Relaxed structures from a DFT study of interstitial H in amorphous In-Ga-Zn oxide (In:Ga:Zn = 1:4:1)

They can include metastable forms and reference structures, such as a clean host or a free molecule. Learned potentials proposed many of the starting structures, and made any amorphous part.

A periodic cell (Ga48HIn12O102Zn12, charge -1), relaxed in HSE06:
175
Lattice="12.821 0 0 0 12.821 0 0 0 12.821" pbc="T T T"
O 8.333 12.675 0.025
O 10.874 1.592 0.197
O 11.905 11.384 0.235
Ga 4.475 1.225 0.314
O 6.027 5.044 0.258
O 8.719 3.829 0.503
O 0.277 7.781 0.497
O 10.43 8.956 0.486
In 3.648 11.145 0.457
Ga 12.702 1.63 0.582
O 6.243 1.886 0.574
O 1.457 4.876 0.61
O 10.592 6.179 0.764
In 4.504 6.443 0.899
O 2.739 7.444 0.866
Zn 7.643 7.418 0.868
Ga 6.904 3.584 0.964
O 7.662 9.371 1.196
O 3.441 2.757 1.26
O 1.725 10.374 1.256
Ga 7.395 0.558 1.392
O 0.773 0.297 1.451
Ga 11.534 7.709 1.498
O 3.765 0.086 1.607
Ga 9.504 5.048 1.728
Ga 1.434 8.613 1.835
Ga 9.349 9.739 1.76
Ga 0.191 11.341 1.791
O 5.939 7.545 1.924
Zn 10.086 2.151 1.99
O 12.739 2.922 1.983
O 4.549 10.184 2.144
Ga 0.59 4.663 2.233
Ga 6.169 9.36 2.314
O 8.298 1.744 2.44
O 8.306 6.271 2.406
O 12.425 9.171 2.423
Zn 2.374 1.024 2.487
O 12.533 6.219 2.747
O 9.449 11.321 2.666
O 6.58 12.369 2.66
O 6.64 3.856 2.771
O 10.284 3.902 2.874
O 4.271 5.542 2.896
Zn 3.559 3.668 3.044
Zn 6.338 5.745 3.037
O 11.082 0.952 3.102
O 10.05 8.54 3.085
Ga 12.515 1.956 3.579
O 1.725 4.255 3.584
O 1.896 8.063 3.589
O 12.376 11.439 3.554
Ga 7.873 11.564 3.724
Zn 5.24 0.555 3.758
Ga 7.581 2.667 3.866
O 7.049 9.894 3.888
Ga 3.895 10.415 3.881
O 3.722 1.872 3.971
Ga 11.409 9.649 3.966
O 1.207 1.059 4.109
O 2.149 10.902 4.237
Ga 10.568 12.346 4.185
In 3.463 6.911 4.269
In 8.832 7.216 4.255
Ga 12.244 6.705 4.493
O 4.517 8.73 4.476
O 10.511 6.054 4.601
Ga 10.349 4.178 4.75
O 6.721 6.611 4.703
O 6.477 1.636 4.837
O 4.675 11.799 4.812
O 8.793 12.699 4.821
O 11.989 3.092 4.963
Ga 0.754 12.214 4.97
O 8.611 3.561 5.08
O 12.273 8.421 5.089
O 10.562 10.696 5.24
In 1.322 9.331 5.279
Zn 1.147 4.315 5.405
O 11.754 0.237 5.639
Ga 2.908 1.516 5.597
In 6.393 8.748 5.574
O 2.753 5.776 5.86
O 8.425 8.354 5.893
O 0.129 5.947 6.117
Ga 6.236 5.779 6.29
O 0.363 10.916 6.342
O 1.909 0.154 6.373
Zn 5.802 2.431 6.439
O 2.356 3.119 6.421
O 5.161 4.3 6.377
Ga 11.545 1.901 6.463
Ga 4.969 11.979 6.61
O 10.459 4.41 6.676
O 2.501 8.328 6.665
In 8.392 0.411 6.833
O 4.405 1.03 6.753
O 5.364 7.274 6.908
Ga 11.31 11.375 6.912
O 9.809 1.923 6.994
O 5.231 9.924 6.955
O 6.748 12.048 6.975
Ga 8.802 3.576 7.098
O 7.803 5.346 7.062
Ga 3.513 4.486 7.172
Ga 11.181 6.019 7.224
Ga 1.563 6.79 7.229
In 9.879 8.323 7.448
Ga 4.144 8.491 7.527
O 7.339 2.372 7.657
O 12.707 2.534 7.687
O 9.736 11.969 7.804
Ga 1.234 12.323 7.95
O 11.286 9.846 8.109
O 12.27 12.603 8.229
Zn 1.799 2.495 8.292
O 2.571 5.67 8.352
O 8.337 9.578 8.42
O 0.482 7.785 8.463
In 6.489 10.672 8.613
O 4.504 11.764 8.648
O 3.708 3.277 8.73
Zn 4.276 0.931 8.752
O 11.882 5.299 8.811
Ga 8.059 5.828 8.805
O 1.535 10.712 8.825
Ga 0.096 9.532 8.878
Ga 12.158 3.539 9.142
O 8.685 4.104 9.11
O 2.237 0.731 9.156
O 9.25 7.152 9.254
O 3.856 8.761 9.294
Ga 9.297 11.118 9.442
Ga 7.236 2.838 9.514
Ga 11.509 0.515 9.722
O 6.75 6.715 9.699
O 7.639 11.963 9.725
O 1.068 3.555 9.816
O 5.674 1.657 9.883
Zn 12.494 6.739 9.932
O 11.095 2.298 10.007
Ga 2.173 4.994 10.027
Ga 8.068 8.436 9.987
In 3.241 10.754 9.996
H 9.836 4.638 10.177
O 6.473 9.354 10.326
Ga 4.53 3.156 10.42
O 6.134 4.136 10.431
O 10.354 12.226 10.577
O 9.387 9.676 10.742
Ga 4.928 8.526 10.817
O 12.539 9.893 10.757
O 0.073 0.272 10.946
O 8.12 1.936 10.853
O 1.331 6.364 10.895
Ga 1.867 0.937 11.037
O 10.279 4.71 11.063
O 11.218 7.446 11.145
In 6.901 0.244 11.246
O 3.372 4.437 11.347
Ga 6.41 5.799 11.309
Ga 10.958 9.217 11.543
O 3.535 1.858 11.558
In 9.769 2.76 11.643
O 2.183 11.891 11.599
O 3.941 9.817 11.703
Ga 0.316 11.409 11.654
Ga 9.939 6.364 11.828
O 5.036 7.003 11.762
O 8.13 6.734 11.973
O 1.113 2.252 12.22
O 5.192 12.495 12.271
Zn 10.231 12.44 12.524
Ga 2.47 3.425 12.665
Ga 1.451 6.582 12.668

A periodic cell (Ga48In12O102Zn12), relaxed in r2SCAN:
174
Lattice="12.821 0 0 0 12.821 0 0 0 12.821" pbc="T T T"
O 10.833 1.532 0.192
O 6.051 4.985 0.159
O 11.854 11.382 0.239
Ga 4.412 1.283 0.342
O 0.253 7.759 0.528
O 10.441 8.96 0.484
In 3.624 11.193 0.456
O 6.23 1.865 0.552
O 8.732 3.759 0.571
O 1.354 4.867 0.562
Ga 12.636 1.561 0.682
In 4.51 6.353 0.695
O 2.761 7.421 0.738
Zn 7.636 7.37 0.814
Ga 6.888 3.567 0.949
O 10.652 6.2 0.945
O 3.433 2.774 1.229
O 7.653 9.317 1.163
O 1.681 10.362 1.179
Ga 7.367 0.531 1.393
O 0.729 0.204 1.516
Ga 11.538 7.749 1.589
O 3.769 0.122 1.69
Ga 9.331 9.728 1.739
Ga 9.475 5.051 1.766
O 5.885 7.511 1.834
Ga 1.49 8.594 1.761
Ga 0.102 11.234 1.827
Zn 10.003 2.187 1.916
O 12.691 2.932 1.995
O 4.512 10.183 2.113
Ga 0.547 4.672 2.212
Ga 6.122 9.314 2.257
O 8.21 6.224 2.411
Zn 2.298 0.969 2.545
O 8.278 1.659 2.498
O 12.45 9.218 2.475
O 6.523 12.34 2.649
O 9.408 11.309 2.669
O 6.558 3.803 2.76
O 4.241 5.517 2.774
O 10.234 3.877 2.89
O 12.597 6.225 2.861
O 11.063 0.994 3.004
Zn 3.603 3.645 2.984
Zn 6.262 5.712 3.004
O 10.041 8.531 3.086
O 1.753 4.18 3.487
O 1.958 8.121 3.514
Ga 12.43 2.039 3.613
O 12.163 11.402 3.614
Zn 5.159 0.571 3.687
Ga 7.808 11.542 3.718
O 7.013 9.857 3.841
Ga 3.833 10.47 3.828
Ga 7.514 2.632 3.863
O 3.67 1.901 3.996
Ga 11.362 9.595 4.045
Ga 10.509 12.415 4.034
O 1.105 1.089 4.126
In 3.538 6.942 4.139
O 2.048 10.963 4.113
In 8.715 7.187 4.206
O 10.408 6.05 4.541
O 4.458 8.805 4.471
Ga 12.148 6.595 4.599
Ga 10.242 4.162 4.744
O 6.535 6.628 4.685
O 6.427 1.581 4.849
O 4.573 11.857 4.789
O 8.813 12.585 4.844
O 11.816 3.05 5.02
Ga 0.738 12.239 4.955
O 8.524 3.525 5.091
O 12.271 8.325 5.158
In 1.304 9.343 5.196
Zn 1.482 4.459 5.29
O 10.471 10.375 5.511
O 11.638 0.183 5.586
In 6.293 8.796 5.564
Ga 2.909 1.589 5.655
O 2.83 5.883 5.814
O 8.308 8.302 5.841
O 0.189 5.783 6.169
O 0.347 10.944 6.297
O 1.897 0.199 6.362
Zn 5.791 2.47 6.422
Ga 6.212 5.84 6.353
O 2.381 3.192 6.5
O 5.153 4.334 6.473
Ga 11.561 1.787 6.576
O 10.311 4.583 6.639
Ga 4.905 12.046 6.581
O 2.466 8.43 6.663
In 8.355 0.467 6.825
O 4.379 1.103 6.812
O 5.147 10.019 6.942
Ga 11.343 11.51 6.886
O 6.695 12.112 6.929
O 9.808 1.955 7.014
O 7.798 5.347 7.018
O 5.377 7.354 7.013
Ga 8.766 3.575 7.103
In 9.799 8.995 7.079
Ga 3.517 4.582 7.25
Ga 1.537 6.907 7.216
Ga 11.953 4.64 7.309
Ga 4.104 8.569 7.544
O 12.639 2.93 7.567
O 7.31 2.391 7.66
O 9.773 12.102 7.816
Ga 1.26 12.476 7.991
O 12.291 0.182 8.072
O 11.314 10.062 8.169
O 2.481 5.777 8.326
O 8.302 9.854 8.294
Zn 1.609 2.676 8.38
O 0.403 7.889 8.375
O 9.569 7.473 8.534
Ga 8.577 5.927 8.581
In 6.41 10.819 8.624
O 4.437 11.852 8.678
Zn 4.238 1.004 8.811
O 3.522 3.564 8.923
Ga 0.095 9.62 8.895
O 1.478 10.861 8.866
O 11.889 5.269 8.99
O 2.205 0.906 9.146
O 8.794 4.139 9.075
O 3.792 8.793 9.319
Ga 9.257 11.25 9.446
Ga 7.245 3.005 9.475
Ga 11.501 0.56 9.718
O 7.396 6.781 9.738
Ga 8.207 8.505 9.677
O 7.601 12.108 9.727
Zn 12.46 6.893 9.838
O 5.609 1.815 9.882
Ga 2.249 5.035 10.031
In 3.222 10.782 10.035
O 11.087 2.3 10.06
O 1.046 3.608 10.056
Ga 12.051 3.856 10.149
O 6.509 9.332 10.115
O 6.124 4.326 10.274
Ga 4.54 3.305 10.491
O 9.383 9.678 10.631
O 10.356 12.261 10.578
O 0.101 0.192 10.842
O 1.29 6.41 10.829
Ga 4.995 8.589 10.78
O 12.539 9.845 10.791
O 8.018 2.088 10.879
Ga 1.838 0.962 11.056
O 11.111 7.396 11.074
Ga 6.693 5.833 11.245
In 6.82 0.384 11.256
O 10.936 4.501 11.534
O 3.395 4.583 11.487
Ga 10.905 9.174 11.519
O 3.471 1.96 11.557
O 2.185 11.914 11.631
In 9.725 2.795 11.652
O 5.302 7.047 11.653
O 4.022 9.845 11.716
Ga 0.304 11.384 11.693
Ga 10.174 6.131 11.962
O 8.337 6.37 12.155
O 5.079 12.567 12.229
O 1.049 2.176 12.301
Zn 10.196 12.451 12.531
Ga 1.405 6.568 12.613
Ga 2.4 3.426 12.653
O 8.287 12.684 12.812
